Relaxed crystal structures

In2SbP (P-4m2), relaxed in r2SCAN:
{"group": "P-4m2", "cell": {"a": 4.4, "c": 6.249}, "sites": [["In", "2g", 0, 0.5, 0.2254], ["P", "1a", 0, 0, 0], ["Sb", "1c", 0.5, 0.5, 0.5]]}
